Relaxed structures from a DFT study of a neutral N atom on Si's site in Cl-covered Si(001)-2×1

They can include metastable forms and reference structures, such as a clean host or a free molecule. Learned potentials proposed many of the starting structures, and made any amorphous part.

A slab (Cl16H32NSi223, net moment 1 μB), relaxed in r2SCAN+rVV10 with the first 64 atoms held:
272
Lattice="15.3748 0 0 0 15.3748 0 0 0 32.5" pbc="T T F"
H 1.133 1.922 6
H 2.711 1.922 6
H 4.977 1.922 6
H 6.554 1.922 6
H 8.82 1.922 6
H 10.398 1.922 6
H 12.664 1.922 6
H 14.242 1.922 6
H 1.133 5.766 6
H 2.711 5.766 6
H 4.977 5.766 6
H 6.554 5.766 6
H 8.82 5.766 6
H 10.398 5.766 6
H 12.664 5.766 6
H 14.242 5.766 6
H 1.133 9.609 6
H 2.711 9.609 6
H 4.977 9.609 6
H 6.554 9.609 6
H 8.82 9.609 6
H 10.398 9.609 6
H 12.664 9.609 6
H 14.242 9.609 6
H 1.133 13.453 6
H 2.711 13.453 6
H 4.977 13.453 6
H 6.554 13.453 6
H 8.82 13.453 6
H 10.398 13.453 6
H 12.664 13.453 6
H 14.242 13.453 6
Si 0 1.922 6.968
Si 3.844 1.922 6.968
Si 7.687 1.922 6.968
Si 11.531 1.922 6.968
Si 0 5.766 6.968
Si 3.844 5.766 6.968
Si 7.687 5.766 6.968
Si 11.531 5.766 6.968
Si 0 9.609 6.968
Si 3.844 9.609 6.968
Si 7.687 9.609 6.968
Si 11.531 9.609 6.968
Si 0 13.453 6.968
Si 3.844 13.453 6.968
Si 7.687 13.453 6.968
Si 11.531 13.453 6.968
Si 0 0 8.327
Si 3.844 0 8.327
Si 7.687 0 8.327
Si 11.531 0 8.327
Si 0 3.844 8.327
Si 3.844 3.844 8.327
Si 7.687 3.844 8.327
Si 11.531 3.844 8.327
Si 0 7.687 8.327
Si 3.844 7.687 8.327
Si 7.687 7.687 8.327
Si 11.531 7.687 8.327
Si 0 11.531 8.327
Si 3.844 11.531 8.327
Si 7.687 11.531 8.327
Si 11.531 11.531 8.327
Si 1.922 -0.001 9.681
Si 5.766 -0.001 9.688
Si 9.609 -0.001 9.681
Si 1.922 3.843 9.68
Si 5.766 3.843 9.687
Si 9.609 3.844 9.68
Si 13.453 3.843 9.688
Si 1.922 7.688 9.68
Si 5.766 7.688 9.687
Si 9.609 7.688 9.68
Si 13.453 7.688 9.688
Si 1.922 11.532 9.681
Si 5.766 11.532 9.688
Si 9.609 11.532 9.681
Si 13.453 11.534 9.69
Si 13.453 15.371 9.69
Si 1.922 1.921 11.035
Si 5.765 1.921 11.047
Si 9.609 1.921 11.035
Si 13.453 1.92 11.047
Si 1.921 5.766 11.035
Si 5.765 5.766 11.047
Si 9.61 5.766 11.035
Si 13.453 5.766 11.048
Si 1.922 9.61 11.035
Si 5.766 9.61 11.047
Si 9.609 9.61 11.035
Si 13.453 9.611 11.047
Si 1.922 13.453 11.038
Si 9.609 13.453 11.038
Si 5.766 13.453 11.052
Si 13.453 13.453 11.06
Si 0.007 1.92 12.399
Si 3.836 1.922 12.399
Si 7.695 1.921 12.399
Si 11.524 1.92 12.399
Si 0.007 5.765 12.4
Si 3.836 5.766 12.398
Si 7.695 5.765 12.398
Si 11.523 5.766 12.4
Si 0.007 9.611 12.399
Si 3.836 9.61 12.399
Si 7.695 9.61 12.399
Si 11.524 9.611 12.399
Si 0.013 13.453 12.411
Si 3.836 13.453 12.405
Si 7.695 13.453 12.405
Si 11.518 13.453 12.411
Si 0.017 0.005 13.767
Si 3.832 0.003 13.762
Si 7.699 0.002 13.762
Si 11.514 0.005 13.767
Si 0.011 3.841 13.756
Si 3.832 3.844 13.756
Si 7.698 3.843 13.756
Si 11.52 3.842 13.756
Si 0.011 7.69 13.756
Si 3.832 7.688 13.756
Si 7.698 7.687 13.756
Si 11.52 7.69 13.756
Si 0.017 11.526 13.767
Si 3.832 11.529 13.762
Si 7.699 11.528 13.762
Si 11.514 11.526 13.767
Si 5.765 0.004 15.095
Si 13.453 0 15.095
Si 1.921 3.841 15.137
Si 5.765 3.844 15.09
Si 9.61 3.842 15.137
Si 13.453 3.841 15.091
Si 1.921 7.69 15.137
Si 5.765 7.687 15.09
Si 9.61 7.69 15.137
Si 13.453 7.69 15.091
Si 5.766 11.527 15.095
Si 13.453 11.531 15.095
Si 1.929 0.01 15.155
Si 9.602 0.011 15.155
Si 1.929 11.521 15.155
Si 9.602 11.521 15.155
Si 5.765 1.927 16.446
Si 13.453 1.921 16.442
Si 5.765 5.766 16.438
Si 13.453 5.766 16.435
Si 5.766 9.604 16.446
Si 13.453 9.61 16.442
Si 5.766 13.453 16.435
Si 13.453 13.453 16.444
Si 1.937 1.938 16.529
Si 9.594 1.938 16.529
Si 1.916 5.766 16.495
Si 9.615 5.766 16.495
Si 1.937 9.593 16.529
Si 9.594 9.593 16.529
Si 1.918 13.453 16.509
Si 9.613 13.453 16.509
Si 11.564 1.921 17.834
Si 15.341 1.921 17.834
Si 3.868 5.766 17.816
Si 7.663 5.765 17.816
Si 11.566 5.765 17.825
Si 15.339 5.766 17.825
Si 11.564 9.61 17.834
Si 15.341 9.61 17.834
Si 3.878 13.453 17.822
Si 7.653 13.453 17.822
Si 11.569 13.453 17.84
Si 15.336 13.453 17.839
Si 3.903 1.95 17.865
Si 7.628 1.95 17.865
Si 3.903 9.581 17.865
Si 7.628 9.581 17.865
Si 3.892 0.001 19.179
Si 7.639 0.001 19.179
Si 11.584 0.002 19.198
Si 15.323 0.001 19.198
Si 11.582 3.845 19.184
Si 15.322 3.845 19.183
Si 3.929 3.895 19.23
Si 7.601 3.894 19.23
Si 3.93 7.637 19.229
Si 7.601 7.636 19.23
Si 11.582 7.686 19.184
Si 15.323 7.686 19.183
Si 3.892 11.531 19.179
Si 7.639 11.53 19.179
Si 11.583 11.53 19.198
Si 15.322 11.529 19.198
Si 1.926 3.843 20.423
Si 9.604 3.844 20.424
Si 1.926 7.688 20.422
Si 9.604 7.687 20.424
Si 1.925 11.536 20.443
Si 9.605 11.536 20.443
Si 1.926 15.369 20.443
Si 9.606 15.37 20.443
Si 5.766 0.035 20.616
Si 13.453 3.848 20.641
Si 13.453 7.683 20.641
Si 5.765 11.496 20.616
Si 13.453 0.011 20.664
Si 13.453 11.52 20.664
Si 5.765 4.095 20.758
Si 5.765 7.437 20.758
Si 2.009 5.765 21.728
Si 9.519 5.766 21.731
Si 1.936 1.921 21.754
Si 9.596 1.922 21.754
Si 1.935 9.61 21.754
Si 9.596 9.61 21.754
Si 1.925 13.453 21.779
Si 9.606 13.453 21.779
N 5.764 5.765 21.892
Si 5.766 2.006 21.983
Si 13.452 5.766 22.032
Si 5.766 9.525 21.983
Si 5.766 13.453 22.015
Si 13.453 13.453 22.047
Si 13.453 1.946 22.059
Si 13.453 9.585 22.059
Si 4.031 5.766 22.991
Si 7.498 5.765 22.998
Si 3.775 1.908 23.226
Si 7.757 1.909 23.227
Si 0.16 5.765 23.219
Si 11.37 5.766 23.219
Si 3.774 9.623 23.226
Si 7.757 9.623 23.227
Si 0.135 1.943 23.269
Si 11.397 1.943 23.27
Si 0.135 9.588 23.269
Si 11.396 9.588 23.27
Si 0.106 13.453 23.278
Si 3.756 13.453 23.265
Si 7.776 13.453 23.265
Si 11.425 13.453 23.278
Si 3.297 3.917 24.322
Si 8.236 3.916 24.326
Si 3.296 7.614 24.322
Si 8.235 7.615 24.325
Si 0.856 3.883 24.421
Si 10.678 3.883 24.422
Si 0.855 7.648 24.421
Si 10.677 7.648 24.422
Si 0.734 0.011 24.479
Si 3.15 0.007 24.473
Si 8.381 0.008 24.474
Si 10.797 0.011 24.479
Si 0.734 11.52 24.479
Si 3.15 11.523 24.473
Si 8.381 11.523 24.474
Si 10.797 11.52 24.479
Cl 3.984 3.938 26.261
Cl 7.555 3.934 26.267
Cl 3.984 7.594 26.262
Cl 7.554 7.596 26.267
Cl 0.03 0.017 26.413
Cl 3.862 0.028 26.404
Cl 7.67 0.027 26.404
Cl 11.503 0.017 26.413
Cl 0.248 3.878 26.389
Cl 11.285 3.879 26.39
Cl 0.247 7.652 26.389
Cl 11.284 7.654 26.39
Cl 0.029 11.514 26.413
Cl 3.862 11.503 26.404
Cl 7.669 11.504 26.404
Cl 11.502 11.515 26.413

A slab (Cl16H32NSi223, net moment 1 μB), relaxed in r2SCAN+rVV10 with the first 64 atoms held:
272
Lattice="15.3748 0 0 0 15.3748 0 0 0 32.5" pbc="T T F"
H 1.133 1.922 6
H 2.711 1.922 6
H 4.977 1.922 6
H 6.554 1.922 6
H 8.82 1.922 6
H 10.398 1.922 6
H 12.664 1.922 6
H 14.242 1.922 6
H 1.133 5.766 6
H 2.711 5.766 6
H 4.977 5.766 6
H 6.554 5.766 6
H 8.82 5.766 6
H 10.398 5.766 6
H 12.664 5.766 6
H 14.242 5.766 6
H 1.133 9.609 6
H 2.711 9.609 6
H 4.977 9.609 6
H 6.554 9.609 6
H 8.82 9.609 6
H 10.398 9.609 6
H 12.664 9.609 6
H 14.242 9.609 6
H 1.133 13.453 6
H 2.711 13.453 6
H 4.977 13.453 6
H 6.554 13.453 6
H 8.82 13.453 6
H 10.398 13.453 6
H 12.664 13.453 6
H 14.242 13.453 6
Si 0 1.922 6.968
Si 3.844 1.922 6.968
Si 7.687 1.922 6.968
Si 11.531 1.922 6.968
Si 0 5.766 6.968
Si 3.844 5.766 6.968
Si 7.687 5.766 6.968
Si 11.531 5.766 6.968
Si 0 9.609 6.968
Si 3.844 9.609 6.968
Si 7.687 9.609 6.968
Si 11.531 9.609 6.968
Si 0 13.453 6.968
Si 3.844 13.453 6.968
Si 7.687 13.453 6.968
Si 11.531 13.453 6.968
Si 0 0 8.327
Si 3.844 0 8.327
Si 7.687 0 8.327
Si 11.531 0 8.327
Si 0 3.844 8.327
Si 3.844 3.844 8.327
Si 7.687 3.844 8.327
Si 11.531 3.844 8.327
Si 0 7.687 8.327
Si 3.844 7.687 8.327
Si 7.687 7.687 8.327
Si 11.531 7.687 8.327
Si 0 11.531 8.327
Si 3.844 11.531 8.327
Si 7.687 11.531 8.327
Si 11.531 11.531 8.327
Si 5.767 -0.001 9.688
Si 9.609 -0.001 9.68
Si 1.922 3.843 9.681
Si 5.766 3.843 9.687
Si 9.609 3.843 9.68
Si 13.452 3.842 9.688
Si 1.922 7.688 9.681
Si 5.766 7.688 9.687
Si 9.609 7.688 9.68
Si 13.452 7.689 9.688
Si 1.922 11.533 9.682
Si 5.767 11.532 9.688
Si 9.609 11.532 9.68
Si 13.452 11.535 9.689
Si 1.922 15.373 9.682
Si 13.451 15.371 9.689
Si 1.923 1.92 11.037
Si 5.769 1.92 11.047
Si 9.609 1.921 11.034
Si 13.452 1.918 11.046
Si 1.922 5.766 11.036
Si 5.767 5.766 11.047
Si 9.609 5.766 11.034
Si 13.451 5.766 11.047
Si 1.923 9.611 11.037
Si 5.769 9.611 11.047
Si 9.609 9.61 11.034
Si 13.452 9.613 11.046
Si 1.923 13.453 11.042
Si 9.607 13.453 11.036
Si 5.769 13.453 11.052
Si 13.445 13.453 11.06
Si 0.005 1.917 12.398
Si 3.841 1.92 12.399
Si 7.698 1.92 12.401
Si 11.522 1.919 12.398
Si 0.005 5.765 12.398
Si 3.839 5.766 12.398
Si 7.696 5.765 12.399
Si 11.521 5.766 12.4
Si 0.005 9.614 12.398
Si 3.841 9.611 12.399
Si 7.698 9.61 12.401
Si 11.523 9.612 12.398
Si 0.006 13.453 12.406
Si 3.842 13.453 12.407
Si 7.698 13.453 12.407
Si 11.509 13.453 12.414
Si 0.01 -0.001 13.766
Si 3.843 0.003 13.764
Si 7.705 0.002 13.765
Si 11.506 0.007 13.77
Si 0.005 3.839 13.752
Si 3.837 3.843 13.754
Si 7.702 3.843 13.757
Si 11.518 3.84 13.754
Si 0.004 7.691 13.751
Si 3.837 7.689 13.754
Si 7.701 7.688 13.757
Si 11.518 7.692 13.754
Si 0.011 11.531 13.766
Si 3.843 11.529 13.764
Si 7.705 11.529 13.765
Si 11.506 11.525 13.77
Si 1.93 -0.001 15.141
Si 5.778 0.004 15.104
Si 1.918 3.838 15.123
Si 5.77 3.844 15.092
Si 9.611 3.841 15.141
Si 13.447 3.841 15.09
Si 1.918 7.693 15.123
Si 5.77 7.687 15.092
Si 9.611 7.69 15.141
Si 13.447 7.69 15.09
Si 1.931 11.532 15.141
Si 5.778 11.527 15.104
Si 13.443 11.533 15.094
Si 13.443 15.373 15.094
Si 9.6 0.016 15.171
Si 9.6 11.515 15.171
Si 13.435 1.919 16.439
Si 5.769 5.766 16.438
Si 13.442 5.766 16.435
Si 13.435 9.612 16.439
Si 5.788 13.453 16.447
Si 13.453 13.453 16.446
Si 1.925 1.925 16.503
Si 5.777 1.931 16.453
Si 9.586 1.948 16.549
Si 1.906 5.766 16.472
Si 9.622 5.766 16.497
Si 1.925 9.606 16.503
Si 5.777 9.601 16.453
Si 9.586 9.583 16.549
Si 1.945 13.453 16.512
Si 9.624 13.453 16.521
Si 3.886 1.923 17.828
Si 15.332 1.909 17.81
Si 3.854 5.766 17.79
Si 7.673 5.766 17.815
Si 11.564 5.765 17.841
Si 15.335 5.766 17.809
Si 3.886 9.608 17.828
Si 15.332 9.622 17.81
Si 3.909 13.453 17.842
Si 7.674 13.453 17.843
Si 15.354 13.453 17.818
Si 11.558 1.931 17.852
Si 7.625 1.975 17.902
Si 7.625 9.556 17.902
Si 11.558 9.6 17.852
Si 11.577 13.453 17.857
Si 15.296 3.832 19.149
Si 15.296 7.699 19.149
Si 3.928 0.009 19.192
Si 7.667 0.011 19.196
Si 11.599 0.009 19.213
Si 3.88 3.861 19.161
Si 11.56 3.854 19.215
Si 3.881 7.67 19.161
Si 11.56 7.677 19.214
Si 3.927 11.522 19.192
Si 7.667 11.52 19.196
Si 11.599 11.522 19.213
Si 15.346 11.538 19.177
Si 15.346 15.368 19.177
Si 7.59 3.936 19.275
Si 7.59 7.595 19.275
Si 1.893 3.827 20.377
Si 1.893 7.704 20.377
Si 1.946 11.543 20.429
Si 1.946 15.363 20.429
Si 9.629 0.013 20.474
Si 9.594 3.87 20.495
Si 9.594 7.661 20.495
Si 9.629 11.518 20.474
Si 5.809 0.07 20.643
Si 13.458 3.847 20.64
Si 13.458 7.684 20.641
Si 5.809 11.461 20.643
Si 13.492 0.004 20.651
Si 5.656 4.165 20.711
Si 5.656 7.367 20.711
Si 13.492 11.528 20.65
N 5.322 5.766 21.551
Si 1.961 1.918 21.726
Si 1.901 5.766 21.653
Si 1.961 9.613 21.726
Si 9.638 1.938 21.807
Si 9.638 9.593 21.807
Si 1.954 13.453 21.774
Si 9.634 13.453 21.784
Si 9.623 5.766 21.861
Si 13.519 1.932 22.041
Si 5.826 2.08 22.012
Si 13.497 5.766 22.036
Si 5.826 9.451 22.012
Si 13.519 9.599 22.041
Si 5.799 13.453 22.017
Si 13.488 13.453 22.042
Si 3.956 5.766 22.773
Si 3.807 1.898 23.185
Si 0.168 5.766 23.233
Si 3.807 9.633 23.185
Si 0.189 1.949 23.269
Si 11.493 1.915 23.267
Si 7.824 1.967 23.313
Si 11.496 5.766 23.294
Si 0.189 9.582 23.268
Si 7.824 9.564 23.313
Si 11.494 9.616 23.266
Si 0.14 13.453 23.276
Si 3.788 13.453 23.261
Si 7.807 13.453 23.268
Si 11.46 13.453 23.274
Si 7.934 5.766 23.497
Si 3.373 3.936 24.214
Si 3.373 7.595 24.214
Si 0.938 3.893 24.407
Si 0.937 7.638 24.407
Si 0.772 0.012 24.475
Si 3.186 0.014 24.462
Si 8.417 0.004 24.479
Si 10.84 0.003 24.481
Si 10.948 3.827 24.517
Si 10.948 7.705 24.517
Si 0.772 11.519 24.475
Si 3.186 11.516 24.462
Si 8.417 11.527 24.479
Si 10.84 11.529 24.481
Si 8.536 3.809 24.617
Si 8.536 7.722 24.618
Cl 4.23 3.996 26.088
Cl 4.229 7.535 26.088
Cl 0.066 0.021 26.41
Cl 11.535 0.002 26.419
Cl 3.912 0.055 26.387
Cl 11.787 3.823 26.397
Cl 0.432 3.871 26.403
Cl 0.431 7.659 26.403
Cl 11.787 7.708 26.397
Cl 0.066 11.51 26.41
Cl 3.912 11.476 26.387
Cl 11.535 11.529 26.42
Cl 7.726 11.551 26.418
Cl 7.726 15.355 26.418
Cl 7.931 3.747 26.58
Cl 7.931 7.783 26.581

A slab (Cl16H32NSi223, net moment 1 μB), relaxed in r2SCAN+rVV10 with the first 64 atoms held:
272
Lattice="15.3748 0 0 0 15.3748 0 0 0 32.5" pbc="T T F"
H 1.133 1.922 6
H 2.711 1.922 6
H 4.977 1.922 6
H 6.554 1.922 6
H 8.82 1.922 6
H 10.398 1.922 6
H 12.664 1.922 6
H 14.242 1.922 6
H 1.133 5.766 6
H 2.711 5.766 6
H 4.977 5.766 6
H 6.554 5.766 6
H 8.82 5.766 6
H 10.398 5.766 6
H 12.664 5.766 6
H 14.242 5.766 6
H 1.133 9.609 6
H 2.711 9.609 6
H 4.977 9.609 6
H 6.554 9.609 6
H 8.82 9.609 6
H 10.398 9.609 6
H 12.664 9.609 6
H 14.242 9.609 6
H 1.133 13.453 6
H 2.711 13.453 6
H 4.977 13.453 6
H 6.554 13.453 6
H 8.82 13.453 6
H 10.398 13.453 6
H 12.664 13.453 6
H 14.242 13.453 6
Si 0 1.922 6.968
Si 3.844 1.922 6.968
Si 7.687 1.922 6.968
Si 11.531 1.922 6.968
Si 0 5.766 6.968
Si 3.844 5.766 6.968
Si 7.687 5.766 6.968
Si 11.531 5.766 6.968
Si 0 9.609 6.968
Si 3.844 9.609 6.968
Si 7.687 9.609 6.968
Si 11.531 9.609 6.968
Si 0 13.453 6.968
Si 3.844 13.453 6.968
Si 7.687 13.453 6.968
Si 11.531 13.453 6.968
Si 0 0 8.327
Si 3.844 0 8.327
Si 7.687 0 8.327
Si 11.531 0 8.327
Si 0 3.844 8.327
Si 3.844 3.844 8.327
Si 7.687 3.844 8.327
Si 11.531 3.844 8.327
Si 0 7.687 8.327
Si 3.844 7.687 8.327
Si 7.687 7.687 8.327
Si 11.531 7.687 8.327
Si 0 11.531 8.327
Si 3.844 11.531 8.327
Si 7.687 11.531 8.327
Si 11.531 11.531 8.327
Si 5.766 -0.001 9.687
Si 9.608 -0.001 9.682
Si 13.452 -0.001 9.687
Si 1.923 3.842 9.682
Si 5.766 3.843 9.686
Si 9.609 3.843 9.681
Si 13.453 3.843 9.686
Si 1.923 7.689 9.682
Si 5.766 7.688 9.686
Si 9.609 7.688 9.681
Si 13.453 7.688 9.686
Si 1.923 11.536 9.684
Si 5.766 11.532 9.687
Si 9.608 11.533 9.682
Si 13.452 11.533 9.687
Si 1.923 15.37 9.684
Si 1.923 1.918 11.036
Si 5.766 1.921 11.046
Si 9.607 1.921 11.035
Si 13.451 1.921 11.046
Si 1.924 5.766 11.037
Si 5.766 5.766 11.045
Si 9.608 5.766 11.035
Si 13.452 5.766 11.045
Si 1.923 9.613 11.036
Si 5.766 9.61 11.046
Si 9.607 9.61 11.035
Si 13.451 9.611 11.046
Si 5.767 13.453 11.049
Si 9.606 13.453 11.041
Si 1.929 13.453 11.052
Si 13.451 13.453 11.051
Si 0.006 1.917 12.396
Si 3.839 1.919 12.399
Si 7.692 1.921 12.4
Si 11.522 1.921 12.398
Si 0.007 5.765 12.396
Si 3.841 5.766 12.401
Si 7.692 5.765 12.399
Si 11.523 5.766 12.397
Si 0.006 9.613 12.396
Si 3.839 9.613 12.399
Si 7.692 9.609 12.4
Si 11.522 9.611 12.398
Si 0.004 13.453 12.406
Si 3.852 13.453 12.42
Si 7.69 13.453 12.408
Si 11.52 13.453 12.406
Si 0.012 3.84 13.749
Si 0.012 7.691 13.749
Si 0.005 0.001 13.764
Si 3.849 0.009 13.775
Si 7.693 0.003 13.765
Si 11.515 0.003 13.763
Si 3.836 3.84 13.756
Si 7.695 3.843 13.757
Si 11.518 3.843 13.754
Si 3.836 7.692 13.756
Si 7.695 7.687 13.757
Si 11.518 7.689 13.754
Si 0.005 11.529 13.764
Si 3.849 11.523 13.775
Si 7.693 11.527 13.765
Si 11.515 11.529 13.763
Si 1.925 0 15.134
Si 5.78 0.02 15.13
Si 9.601 0.004 15.145
Si 13.443 0.003 15.102
Si 1.923 3.842 15.129
Si 5.765 3.841 15.098
Si 9.607 3.845 15.135
Si 13.455 3.839 15.082
Si 1.923 7.69 15.129
Si 5.765 7.691 15.098
Si 9.607 7.686 15.135
Si 13.455 7.692 15.082
Si 1.925 11.531 15.134
Si 5.78 11.511 15.13
Si 9.601 11.527 15.145
Si 13.443 11.528 15.102
Si 13.444 1.93 16.449
Si 5.751 5.766 16.435
Si 13.464 5.766 16.416
Si 13.444 9.601 16.449
Si 1.927 1.921 16.497
Si 9.603 1.93 16.511
Si 5.793 1.952 16.494
Si 1.924 5.766 16.491
Si 9.608 5.766 16.501
Si 1.927 9.61 16.497
Si 5.793 9.579 16.494
Si 9.603 9.601 16.511
Si 1.918 13.453 16.498
Si 5.764 13.453 16.456
Si 9.599 13.453 16.506
Si 13.439 13.453 16.45
Si 3.871 1.93 17.842
Si 11.546 1.932 17.839
Si 15.346 1.916 17.817
Si 3.866 5.765 17.831
Si 7.638 5.766 17.814
Si 11.581 5.765 17.799
Si 15.347 5.766 17.811
Si 3.871 9.601 17.842
Si 11.546 9.598 17.839
Si 15.346 9.615 17.817
Si 3.865 13.453 17.833
Si 7.653 13.453 17.843
Si 11.543 13.453 17.84
Si 15.338 13.453 17.824
Si 7.696 1.975 17.905
Si 7.695 9.556 17.905
Si 3.875 0.002 19.19
Si 7.634 0.01 19.198
Si 11.561 0.009 19.189
Si 15.339 3.839 19.16
Si 3.882 3.853 19.2
Si 11.569 3.869 19.183
Si 3.882 7.678 19.2
Si 11.569 7.662 19.183
Si 15.339 7.692 19.16
Si 3.875 11.529 19.19
Si 7.634 11.522 19.198
Si 11.561 11.521 19.189
Si 15.322 11.533 19.181
Si 15.322 15.373 19.181
Si 7.695 3.937 19.277
Si 7.695 7.594 19.276
Si 1.907 0.001 20.453
Si 9.596 0.064 20.454
Si 1.904 3.848 20.456
Si 1.904 7.683 20.455
Si 1.907 11.53 20.453
Si 9.596 11.467 20.454
Si 5.748 0.003 20.638
Si 13.444 -0.001 20.626
Si 13.466 3.846 20.594
Si 5.759 3.857 20.649
Si 9.689 4.18 20.554
Si 9.689 7.351 20.553
Si 5.759 7.674 20.649
Si 13.465 7.685 20.594
Si 5.748 11.528 20.638
Si 13.444 11.532 20.626
N 9.969 5.766 21.411
Si 9.578 2.076 21.741
Si 9.578 9.456 21.741
Si 1.891 1.924 21.779
Si 1.819 5.766 21.786
Si 1.891 9.607 21.779
Si 1.908 13.453 21.779
Si 9.607 13.453 21.767
Si 5.733 1.926 22.026
Si 13.436 1.931 21.996
Si 5.681 5.765 22.044
Si 13.372 5.765 21.968
Si 5.733 9.605 22.026
Si 13.436 9.6 21.996
Si 5.748 13.453 22.027
Si 13.438 13.453 22.021
Si 11.129 5.765 22.804
Si 7.757 1.93 23.242
Si 11.402 1.916 23.204
Si 7.757 9.602 23.242
Si 11.402 9.615 23.204
Si 7.776 13.453 23.248
Si 0.061 1.922 23.266
Si 3.714 1.927 23.268
Si 3.653 5.766 23.254
Si 15.361 5.766 23.289
Si 0.061 9.609 23.266
Si 3.714 9.604 23.268
Si 0.079 13.453 23.261
Si 3.73 13.453 23.273
Si 11.424 13.453 23.271
Si 7.462 5.766 23.543
Si 10.729 3.895 24.235
Si 10.729 7.636 24.235
Si 8.388 0.004 24.45
Si 0.687 0 24.477
Si 3.105 0.003 24.482
Si 10.799 0.017 24.457
Si 0.661 3.844 24.489
Si 3.08 3.847 24.479
Si 8.348 3.825 24.485
Si 0.661 7.687 24.489
Si 3.08 7.684 24.479
Si 8.348 7.706 24.485
Si 0.687 11.531 24.477
Si 3.105 11.528 24.481
Si 8.388 11.527 24.45
Si 10.799 11.514 24.457
Cl 11.681 4.103 26.049
Cl 11.681 7.429 26.049
Cl 3.803 0.007 26.418
Cl 7.66 0.005 26.376
Cl 11.504 0.075 26.39
Cl 0.001 3.821 26.438
Cl 3.82 3.857 26.4
Cl 0.001 7.71 26.439
Cl 3.82 7.675 26.4
Cl 3.803 11.525 26.418
Cl 7.66 11.525 26.376
Cl 11.504 11.457 26.39
Cl 15.355 11.538 26.41
Cl 15.355 15.367 26.41
Cl 7.886 3.75 26.494
Cl 7.886 7.78 26.493
